Relaxed crystal structures

Ca15PdS16 (Im-3m), relaxed in r2SCAN:
{"group": "Im-3m", "cell": {"a": 11.324}, "sites": [["Ca", "6b", 0, 0.5, 0.5], ["Ca", "24h", 0, 0.2482, 0.2482], ["Pd", "2a", 0, 0, 0], ["S", "8c", 0.25, 0.25, 0.25], ["S", "12d", 0.25, 0, 0.5], ["S", "12e", 0.2412, 0, 0]]}

Ca15PdS16 (I4/mmm), no spin, relaxed in r2SCAN:
{"group": "I4/mmm", "cell": {"a": 11.248, "c": 11.525}, "sites": [["Pd", "2a", 0, 0, 0], ["Ca", "2b", 0, 0, 0.5], ["Ca", "4c", 0, 0.5, 0], ["Ca", "8h", 0.248, 0.248, 0], ["Ca", "16n", 0, 0.2452, 0.2503], ["S", "8f", 0.25, 0.25, 0.25], ["S", "4d", 0, 0.5, 0.25], ["S", "8j", 0.2446, 0.5, 0], ["S", "8i", 0.2244, 0, 0], ["S", "4e", 0, 0, 0.2662]]}

Ca15CuS16 (I4/mmm), relaxed in r2SCAN:
{"group": "I4/mmm", "cell": {"a": 11.275, "c": 11.417}, "sites": [["Ca", "2a", 0, 0, 0], ["Ca", "4c", 0, 0.5, 0], ["Ca", "8h", 0.252, 0.252, 0], ["Ca", "16n", 0, 0.2463, 0.2505], ["Cu", "2b", 0, 0, 0.5], ["S", "4d", 0, 0.5, 0.25], ["S", "4e", 0, 0, 0.2445], ["S", "8f", 0.25, 0.25, 0.25], ["S", "8i", 0.2534, 0, 0], ["S", "8j", 0.2708, 0.5, 0]]}

Ca15NiS16 (I4/mmm), no spin, relaxed in r2SCAN:
{"group": "I4/mmm", "cell": {"a": 11.244, "c": 11.446}, "sites": [["Ni", "2a", 0, 0, 0], ["Ca", "2b", 0, 0, 0.5], ["Ca", "4c", 0, 0.5, 0], ["Ca", "8h", 0.2474, 0.2474, 0], ["Ca", "16n", 0, 0.2454, 0.2494], ["S", "8f", 0.25, 0.25, 0.25], ["S", "4d", 0, 0.5, 0.25], ["S", "8j", 0.2452, 0.5, 0], ["S", "8i", 0.2202, 0, 0], ["S", "4e", 0, 0, 0.2601]]}

Ca15CuS16 (I4/mmm), relaxed in HSE06:
{"group": "I4/mmm", "cell": {"a": 11.28, "c": 11.428}, "sites": [["Ca", "2a", 0, 0, 0], ["Ca", "4c", 0, 0.5, 0], ["Ca", "8h", 0.2521, 0.2521, 0], ["Ca", "16n", 0, 0.2463, 0.2505], ["Cu", "2b", 0, 0, 0.5], ["S", "4d", 0, 0.5, 0.25], ["S", "4e", 0, 0, 0.2438], ["S", "8f", 0.25, 0.25, 0.25], ["S", "8i", 0.2536, 0, 0], ["S", "8j", 0.2718, 0.5, 0]]}

Ca15CrS16 (I4/mmm), relaxed in r2SCAN:
{"group": "I4/mmm", "cell": {"a": 11.29, "c": 11.405}, "sites": [["Ca", "2a", 0, 0, 0], ["Ca", "4c", 0, 0.5, 0], ["Ca", "8h", 0.2516, 0.2516, 0], ["Ca", "16n", 0, 0.2472, 0.2505], ["Cr", "2b", 0, 0, 0.5], ["S", "4d", 0, 0.5, 0.25], ["S", "4e", 0, 0, 0.2467], ["S", "8f", 0.25, 0.25, 0.25], ["S", "8i", 0.2526, 0, 0], ["S", "8j", 0.2666, 0.5, 0]]}

Ca15FeS16 (I4/mmm), relaxed in r2SCAN:
{"group": "I4/mmm", "cell": {"a": 11.331, "c": 11.296}, "sites": [["Ca", "2a", 0, 0, 0], ["Ca", "4c", 0, 0.5, 0], ["Ca", "8h", 0.2521, 0.2521, 0], ["Ca", "16n", 0, 0.249, 0.2521], ["Fe", "2b", 0, 0, 0.5], ["S", "4d", 0, 0.5, 0.25], ["S", "4e", 0, 0, 0.2668], ["S", "8f", 0.25, 0.25, 0.25], ["S", "8i", 0.2488, 0, 0], ["S", "8j", 0.2576, 0.5, 0]]}

Ca15CoS16 (I4/mmm), relaxed in r2SCAN:
{"group": "I4/mmm", "cell": {"a": 11.296, "c": 11.343}, "sites": [["Ca", "2a", 0, 0, 0], ["Ca", "4c", 0, 0.5, 0], ["Ca", "8h", 0.2518, 0.2518, 0], ["Ca", "16n", 0, 0.2473, 0.2515], ["Co", "2b", 0, 0, 0.5], ["S", "4d", 0, 0.5, 0.25], ["S", "4e", 0, 0, 0.2551], ["S", "8f", 0.25, 0.25, 0.25], ["S", "8i", 0.2514, 0, 0], ["S", "8j", 0.266, 0.5, 0]]}

Ca15MnS16 (Im-3m), relaxed in r2SCAN:
{"group": "Im-3m", "cell": {"a": 11.334}, "sites": [["Ca", "6b", 0, 0.5, 0.5], ["Ca", "24h", 0, 0.2486, 0.2486], ["Mn", "2a", 0, 0, 0], ["S", "8c", 0.25, 0.25, 0.25], ["S", "12d", 0.25, 0, 0.5], ["S", "12e", 0.2418, 0, 0]]}

BaCa15S16 (Im-3m), relaxed in r2SCAN:
{"group": "Im-3m", "cell": {"a": 11.501}, "sites": [["Ba", "2a", 0, 0, 0], ["Ca", "6b", 0, 0.5, 0.5], ["Ca", "24h", 0, 0.2521, 0.2521], ["S", "8c", 0.25, 0.25, 0.25], ["S", "12d", 0.25, 0, 0.5], ["S", "12e", 0.2615, 0, 0]]}
